Relaxed crystal structures

TmCuS2 (Pnma), relaxed in r2SCAN+rVV10:
{"group": "Pnma", "cell": {"a": 13.136, "b": 3.879, "c": 6.179}, "sites": [["Tm", "4c", 0.1338, 0.25, -0.0016], ["Cu", "4c", 0.4556, 0.25, 0.1215], ["S", "4c", 0.2943, 0.25, 0.2597], ["S", "4c", 0.4592, 0.25, 0.7433]]}
